Relaxed crystal structures

CeHg2 (P6/mmm), relaxed in PBE:
{"group": "P6/mmm", "cell": {"a": 5.084, "c": 3.41}, "sites": [["Ce", "1a", 0, 0, 0], ["Hg", "2d", "1/3", "2/3", 0.5]]}

AcGe2 (P6/mmm), relaxed in PBE:
{"group": "P6/mmm", "cell": {"a": 4.554, "c": 4.454}, "sites": [["Ac", "1a", 0, 0, 0], ["Ge", "2d", "1/3", "2/3", 0.5]]}

SrGe2 (P6/mmm), relaxed in PBE:
{"group": "P6/mmm", "cell": {"a": 4.495, "c": 4.515}, "sites": [["Sr", "1a", 0, 0, 0], ["Ge", "2d", "1/3", "2/3", 0.5]]}
